Relaxed point defects in Fe5CoSc2Hf (P-3m1)

Each is one defect in a periodic cell, named by the atoms that it adds and removes. Nearby atoms may have rearranged, and its site needn't be the most stable one. Unless it was free, the lattice is the bulk crystal's, which may come from another functional.

One Sc vacancy (Co8Fe40Hf8Sc15, net moment 83.1 μB), relaxed in r2SCAN:
71
Lattice="-9.9646 0 0 4.9823 -8.6296 0 14.9469 -8.6296 12.0926" pbc="T T T"
Fe -2.493 -4.314 0.003
Fe 2.493 -4.314 0.003
Fe -4.982 -0.002 0.003
Sc -4.982 -5.759 0.512
Sc 0 -5.753 0.482
Sc -7.479 -1.435 0.512
Sc -2.486 -1.435 0.512
Fe 4.982 -10.059 2.03
Fe -1.244 -7.911 2.047
Fe 1.244 -7.911 2.047
Fe 3.744 -7.915 2.03
Fe 6.22 -7.915 2.03
Fe -2.491 -5.751 2.047
Fe 2.491 -5.751 2.047
Fe -1.247 -3.597 2.047
Fe 1.247 -3.597 2.047
Fe 0 -10.064 2.076
Fe -3.733 -3.598 2.076
Fe 3.733 -3.598 2.076
Hf 0 -5.753 3.528
Hf 2.661 -9.97 3.613
Hf 7.304 -9.97 3.613
Hf 4.982 -5.949 3.613
Co 9.965 -11.506 4.048
Co 2.48 -7.185 4.051
Co 7.485 -7.185 4.051
Co 0 -2.89 4.051
Sc 0 -8.642 4.538
Sc -2.502 -4.308 4.538
Sc 2.502 -4.308 4.538
Fe 1.247 -10.786 6.041
Fe 8.718 -10.786 6.041
Fe -1.239 -6.468 6.045
Fe 1.239 -6.468 6.045
Fe 0 -4.323 6.045
Fe 4.982 -4.316 6.041
Fe 3.739 -10.808 6.051
Fe 6.226 -10.808 6.051
Fe 2.474 -8.617 6.051
Fe 7.491 -8.617 6.051
Fe 3.717 -6.463 6.051
Fe 6.247 -6.463 6.051
Sc 4.982 -8.63 7.319
Sc 7.476 -12.943 7.536
Sc 12.453 -12.943 7.536
Sc 9.965 -8.632 7.536
Co 2.492 -10.068 8.036
Co 7.473 -10.068 8.036
Co 0 -5.753 8.048
Co 4.982 -5.753 8.036
Hf 4.982 -11.484 8.537
Hf 2.51 -7.202 8.537
Hf 7.455 -7.202 8.537
Hf 9.965 -11.506 8.564
Fe 6.234 -13.66 10.037
Fe 8.719 -13.662 10.045
Fe 11.211 -13.662 10.045
Fe 13.695 -13.66 10.037
Fe 7.474 -11.507 10.045
Fe 12.455 -11.507 10.045
Fe 3.746 -9.343 10.014
Fe 6.218 -9.343 10.014
Fe 8.72 -9.349 10.045
Fe 11.209 -9.349 10.045
Fe 4.982 -7.203 10.014
Fe 9.965 -7.198 10.037
Sc 12.452 -15.823 11.594
Sc 17.442 -15.823 11.594
Sc 9.965 -11.506 11.619
Sc 14.947 -11.502 11.594
Fe 4.982 -8.63 12.074

One Hf vacancy (Co8Fe40Hf7Sc16, net moment 83.9 μB), relaxed in r2SCAN:
71
Lattice="-9.9646 0 0 4.9823 -8.6296 0 14.9469 -8.6296 12.0926" pbc="T T T"
Fe 4.982 -8.63 0.012
Fe -2.491 -4.315 0.012
Fe 2.491 -4.315 0.012
Sc 0 -5.751 0.488
Sc -7.476 -1.44 0.488
Sc -2.489 -1.44 0.488
Sc -4.982 -5.753 0.696
Fe 0 -10.052 2.036
Fe -1.232 -7.918 2.036
Fe 1.232 -7.918 2.036
Fe 3.698 -7.948 2.038
Fe 6.267 -7.948 2.038
Fe -2.439 -5.768 2.038
Fe 2.439 -5.768 2.038
Fe -3.723 -3.543 2.038
Fe 3.723 -3.543 2.038
Fe 4.982 -10.061 2.055
Fe -1.252 -3.599 2.055
Fe 1.252 -3.599 2.055
Hf 2.509 -10.078 3.555
Hf 7.456 -10.078 3.555
Hf 0 -5.733 3.555
Co 0 -11.46 4.039
Co 4.982 -11.506 4.046
Co -2.451 -7.214 4.039
Co 2.451 -7.214 4.039
Sc 4.982 -8.384 4.469
Sc -2.704 -4.438 4.469
Sc 2.704 -4.438 4.469
Sc 0 -8.63 4.558
Fe 3.739 -10.788 6.02
Fe 6.226 -10.788 6.02
Fe 8.718 -10.788 6.049
Fe 11.211 -10.788 6.049
Fe 2.492 -8.63 6.049
Fe 7.472 -8.63 6.049
Fe 1.246 -6.471 6.049
Fe 8.719 -6.471 6.049
Fe 0 -4.312 6.02
Fe 9.965 -12.937 6.095
Fe 3.73 -6.476 6.095
Fe 6.234 -6.476 6.095
Sc 7.475 -12.945 7.516
Sc 12.454 -12.945 7.516
Sc 4.982 -8.628 7.516
Sc 9.965 -8.63 7.549
Co 2.496 -10.071 8.043
Co 7.469 -10.071 8.043
Co 0 -5.747 8.043
Co 9.965 -14.383 8.071
Hf 4.982 -11.506 8.539
Hf 9.965 -11.507 8.567
Hf 2.492 -7.191 8.567
Hf 7.472 -7.191 8.567
Fe 6.234 -13.658 10.041
Fe 13.695 -13.658 10.041
Fe 7.472 -11.514 10.041
Fe 12.457 -11.514 10.041
Fe 3.745 -9.346 10.041
Fe 6.22 -9.346 10.041
Fe 8.72 -9.348 10.046
Fe 11.209 -9.348 10.046
Fe 9.965 -7.193 10.046
Fe 8.72 -13.664 10.072
Fe 11.209 -13.664 10.072
Fe 4.982 -7.191 10.072
Sc 12.44 -15.812 11.615
Sc 17.454 -15.812 11.615
Sc 9.965 -11.525 11.615
Sc 14.947 -11.506 11.599
Fe 9.965 -8.63 12.081

One Fe vacancy (Co8Fe39Hf8Sc16, net moment 79.4 μB), relaxed in r2SCAN:
71
Lattice="-9.9646 0 0 4.9823 -8.6296 0 14.9469 -8.6296 12.0926" pbc="T T T"
Fe -2.491 -4.316 0.002
Fe -9.963 0 0
Fe -4.983 0 0
Sc -4.984 -5.752 0.493
Sc 0.001 -5.752 0.493
Sc -7.473 -1.442 0.483
Sc -2.491 -1.439 0.493
Fe -0.003 -10.066 2.047
Fe 4.985 -10.066 2.047
Fe 1.241 -7.916 2.049
Fe 3.741 -7.916 2.049
Fe -2.491 -5.753 2.044
Fe 1.249 -3.598 2.049
Fe 3.733 -3.598 2.049
Fe -1.244 -7.918 2.055
Fe 6.227 -7.918 2.055
Fe 2.491 -5.749 2.051
Fe -3.734 -3.603 2.056
Fe -1.248 -3.603 2.056
Hf 2.491 -10.069 3.541
Hf 7.473 -10.084 3.504
Hf 0.005 -5.763 3.542
Hf 4.977 -5.763 3.542
Co 2.491 -7.194 4.047
Co 4.985 -11.504 4.054
Co 9.962 -11.504 4.054
Co 7.473 -7.197 4.061
Sc -0.002 -8.638 4.54
Sc 4.984 -8.638 4.54
Sc -2.491 -4.324 4.557
Sc 2.491 -4.31 4.553
Fe 3.746 -10.778 6.046
Fe 11.201 -10.778 6.046
Fe 2.491 -8.63 6.046
Fe 1.236 -6.481 6.046
Fe 3.746 -6.481 6.046
Fe 6.251 -6.48 6.024
Fe 8.696 -6.48 6.024
Fe 0 -4.315 6.046
Fe 4.982 -4.315 6.046
Fe 6.251 -10.779 6.069
Fe 8.696 -10.779 6.069
Sc 7.473 -12.936 7.536
Sc 12.456 -12.949 7.54
Sc 4.984 -8.621 7.553
Sc 9.963 -8.621 7.553
Co 2.491 -10.065 8.046
Co 7.473 -10.063 8.032
Co -0.003 -5.755 8.039
Co 4.985 -5.755 8.039
Hf 4.977 -11.496 8.55
Hf 9.97 -11.496 8.55
Hf 2.491 -7.19 8.552
Hf 7.473 -7.176 8.588
Fe 6.231 -13.656 10.036
Fe 8.716 -13.656 10.036
Fe 11.214 -13.661 10.043
Fe 13.698 -13.661 10.043
Fe 7.473 -11.506 10.049
Fe 12.456 -11.51 10.042
Fe 3.741 -9.343 10.044
Fe 6.227 -9.341 10.037
Fe 8.72 -9.341 10.037
Fe 11.206 -9.343 10.044
Fe 4.985 -7.193 10.046
Fe 9.962 -7.193 10.046
Sc 12.456 -15.817 11.61
Sc 17.438 -15.82 11.6
Sc 9.966 -11.507 11.599
Sc 14.945 -11.507 11.599
Fe 7.473 -12.943 12.091

One Co vacancy (Co7Fe40Hf8Sc16, net moment 80.6 μB), relaxed in r2SCAN:
71
Lattice="-9.9646 0 0 4.9823 -8.6296 0 14.9469 -8.6296 12.0926" pbc="T T T"
Sc -4.982 -5.753 0.473
Sc 0 -5.757 0.491
Sc -7.47 -1.436 0.491
Sc -2.494 -1.436 0.491
Fe 0 -10.065 2.048
Fe 4.982 -10.061 2.046
Fe -1.243 -7.912 2.048
Fe 1.243 -7.912 2.048
Fe -1.251 -3.599 2.046
Fe 1.251 -3.599 2.046
Fe 3.742 -7.908 2.051
Fe 6.223 -7.908 2.051
Fe -2.496 -5.75 2.051
Fe 2.496 -5.75 2.051
Fe -3.736 -3.601 2.051
Fe 3.736 -3.601 2.051
Hf 2.498 -10.072 3.541
Hf 7.467 -10.072 3.541
Hf 0 -5.746 3.541
Hf 4.982 -5.753 3.558
Co 4.982 -11.506 4.044
Co 9.965 -11.505 4.051
Co 2.49 -7.192 4.051
Co 7.474 -7.192 4.051
Sc 0 -8.63 4.546
Sc 4.982 -8.627 4.566
Sc -2.494 -4.316 4.566
Sc 2.494 -4.316 4.566
Fe 8.718 -10.796 6.044
Fe 11.211 -10.796 6.044
Fe 2.499 -8.626 6.044
Fe 7.465 -8.626 6.044
Fe 1.253 -6.467 6.044
Fe 8.712 -6.467 6.044
Fe 9.965 -12.967 6.092
Fe 4.982 -12.944 6.053
Fe 3.737 -10.787 6.053
Fe 6.228 -10.787 6.053
Fe 3.757 -6.461 6.092
Fe 6.208 -6.461 6.092
Sc 9.965 -8.63 7.521
Sc 7.449 -12.931 7.554
Sc 12.48 -12.931 7.554
Sc 4.982 -8.657 7.554
Co 2.491 -10.067 8.044
Co 7.474 -10.067 8.044
Co 0 -5.754 8.044
Hf 9.965 -11.455 8.548
Hf 2.447 -7.217 8.548
Hf 7.518 -7.217 8.548
Hf 4.982 -11.506 8.562
Fe 6.237 -13.665 10.044
Fe 8.725 -13.667 9.999
Fe 11.204 -13.667 9.999
Fe 13.692 -13.665 10.044
Fe 7.479 -11.514 10.044
Fe 12.45 -11.514 10.044
Fe 3.741 -9.34 10.044
Fe 6.224 -9.34 10.044
Fe 8.722 -9.347 10.037
Fe 11.207 -9.347 10.037
Fe 4.982 -7.184 9.999
Fe 9.965 -7.195 10.037
Sc 12.454 -15.82 11.593
Sc 17.44 -15.82 11.593
Sc 9.965 -11.508 11.593
Sc 14.947 -11.506 11.604
Fe 12.459 -12.943 12.09
Fe 17.435 -12.943 12.09
Fe 9.965 -8.63 12.091
Fe 14.947 -8.633 12.09
